Relaxed crystal structures

GeTeSe (F-43m), relaxed in r2SCAN+rVV10:
{"group": "F-43m", "cell": {"a": 10.669}, "sites": [["Ge", "16e", 0.1178, 0.1178, 0.1178], ["Te", "16e", 0.3859, 0.3859, 0.3859], ["Se", "16e", 0.8779, 0.8779, 0.8779]]}

GeTeSe (I212121), relaxed in r2SCAN+rVV10:
{"group": "I2_12_12_1", "cell": {"a": 6.188, "b": 5.932, "c": 10.048}, "sites": [["Ge", "4c", 0, 0.25, 0.3703], ["Se", "4a", 0.2304, 0, 0.25], ["Te", "4b", 0.25, 0.4805, 0]]}

GeTeSe (Pmmn), relaxed in r2SCAN+rVV10:
{"group": "Pmmn", "origin": 2, "cell": {"a": 3.796, "b": 3.961, "c": 11.518}, "sites": [["Ge", "2a", 0.25, 0.25, 0.267], ["Te", "2b", 0.25, 0.75, 0.1205], ["Se", "2b", 0.25, 0.75, 0.6041]]}

GeTeSe (P21/c), relaxed in r2SCAN+rVV10:
{"group": "P2_1/c", "cell": {"a": 7.644, "b": 17.222, "c": 12.35, "beta": 89.61}, "sites": [["Ge", "4e", 0.3318, 0.149, 0.2117], ["Ge", "4e", 0.1476, 0.1577, 0.7675], ["Ge", "4e", 0.8352, 0.011, 0.6947], ["Ge", "4e", 0.6544, 0.3014, 0.2594], ["Se", "4e", 0.6374, 0.174, 0.1878], ["Te", "4e", 0.2657, 0.0209, 0.1084], ["Te", "4e", 0.2366, 0.1161, 0.4076], ["Se", "4e", 0.154, 0.2471, 0.1303], ["Te", "4e", 0.4044, 0.3259, 0.3981], ["Te", "4e", 0.8936, 0.3211, 0.4036], ["Se", "4e", 0.6799, 0.3852, 0.1096], ["Se", "4e", 0.1434, 0.4663, 0.1834]]}

GeTeSe (P2/m), relaxed in r2SCAN+rVV10:
{"group": "P2/m", "cell": {"a": 7.786, "b": 3.706, "c": 6.441, "beta": 99.48}, "sites": [["Ge", "2m", 0.1505, 0, 0.0988], ["Se", "2n", 0.2015, 0.5, 0.3398], ["Te", "2m", 0.3676, 0, 0.8294]]}

GeTeSe (P3m1), relaxed in r2SCAN+rVV10:
{"group": "P3m1", "cell": {"a": 3.681, "c": 6.525}, "sites": [["Ge", "1a", 0, 0, 0], ["Se", "1b", "1/3", "2/3", 0.2241], ["Te", "1c", "2/3", "1/3", 0.717]]}

GeTeSe (P21/m), relaxed in r2SCAN+rVV10:
{"group": "P2_1/m", "cell": {"a": 6.699, "b": 3.528, "c": 6.601, "beta": 93.4}, "sites": [["Ge", "2e", 0.2624, 0.25, -0.0276], ["Se", "2e", 0.5782, 0.25, 0.2346], ["Te", "2e", 0.9008, 0.25, 0.7368]]}

GeTeSe (P21/c), relaxed in r2SCAN+rVV10:
{"group": "P2_1/c", "cell": {"a": 6.433, "b": 4.793, "c": 12.214, "beta": 99.69}, "sites": [["Ge", "4e", -0.0065, -0.0051, 0.1346], ["Se", "4e", 0.238, 0.2467, 0.2674], ["Te", "4e", 0.2483, 0.7447, 0.0237]]}

GeTeSe (P21/c), relaxed in r2SCAN+rVV10:
{"group": "P2_1/c", "cell": {"a": 6.517, "b": 8.961, "c": 6.292, "beta": 98.11}, "sites": [["Ge", "4e", 0.1265, 0.8599, 0.1334], ["Se", "4e", 0.2517, 0.8672, 0.5059], ["Te", "4e", 0.2681, 0.1113, 1.0033]]}

GeTeSe (Pbcn), relaxed in r2SCAN+rVV10:
{"group": "Pbcn", "cell": {"a": 8.901, "b": 6.293, "c": 13.163}, "sites": [["Ge", "8d", 0.8601, 0.1088, 0.0645], ["Se", "8d", 0.8673, 0.4616, 0.1268], ["Te", "8d", 0.1142, 0.9555, 0.13]]}

GeTeSe (I41/acd), relaxed in r2SCAN+rVV10:
{"group": "I4_1/acd", "origin": 2, "cell": {"a": 11.726, "c": 21.534}, "sites": [["Ge", "32g", 0.3731, 0.3503, 0.06], ["Se", "16d", 0, 0.25, 0.0079], ["Se", "16e", 0.2819, 0, 0.25], ["Te", "32g", 0.2414, 0.223, 0.1255]]}

GeTeSe (C2/m), relaxed in r2SCAN+rVV10:
{"group": "I2/m", "cell": {"a": 9.106, "b": 6.373, "c": 6.686, "beta": 87.74}, "sites": [["Ge", "4g", 0, 0.2565, 0], ["Te", "4i", 0.1382, 0, 0.2277], ["Se", "4i", 0.1366, 0.5, 0.7967]]}

GeTeSe (C2/c), relaxed in r2SCAN+rVV10:
{"group": "C2/c", "cell": {"a": 12.929, "b": 9.041, "c": 6.298, "beta": 93.02}, "sites": [["Ge", "8f", 0.3131, 0.1083, 0.1137], ["Se", "8f", 0.3731, 0.1178, 0.4752], ["Te", "8f", 0.3841, 0.3574, -0.0246]]}

GeTeSe (I41/a), relaxed in r2SCAN+rVV10:
{"group": "I4_1/a", "origin": 2, "cell": {"a": 15.623, "c": 7.295}, "sites": [["Ge", "16f", 0.0166, 0.098, 0.0573], ["Se", "16f", 0.1084, 0.1997, 0.9171], ["Te", "16f", 0.9037, 0.0387, 0.8303]]}

GeTeSe (P-1), relaxed in r2SCAN+rVV10:
{"group": "P-1", "cell": {"a": 7.04, "b": 7.475, "c": 16.63, "alpha": 85.49, "beta": 78.05, "gamma": 62.06}, "sites": [["Ge", "2i", 0.05, 0.2152, 0.2679], ["Ge", "2i", 0.1568, 0.5043, 0.9126], ["Ge", "2i", 0.3438, 0.1681, 0.4396], ["Ge", "2i", 0.4506, 0.7481, 0.769], ["Te", "2i", 0.0503, 0.7626, 0.573], ["Te", "2i", 0.1643, 0.1955, 0.998], ["Te", "2i", 0.359, 0.2061, 0.5912], ["Te", "2i", 0.4547, 0.5181, 0.1174], ["Se", "2i", 0.0619, 0.4584, 0.7879], ["Se", "2i", 0.0683, 0.9736, 0.7967], ["Se", "2i", 0.4146, 0.4219, 0.3601], ["Se", "2i", 0.4319, 1.0047, 0.2235]]}
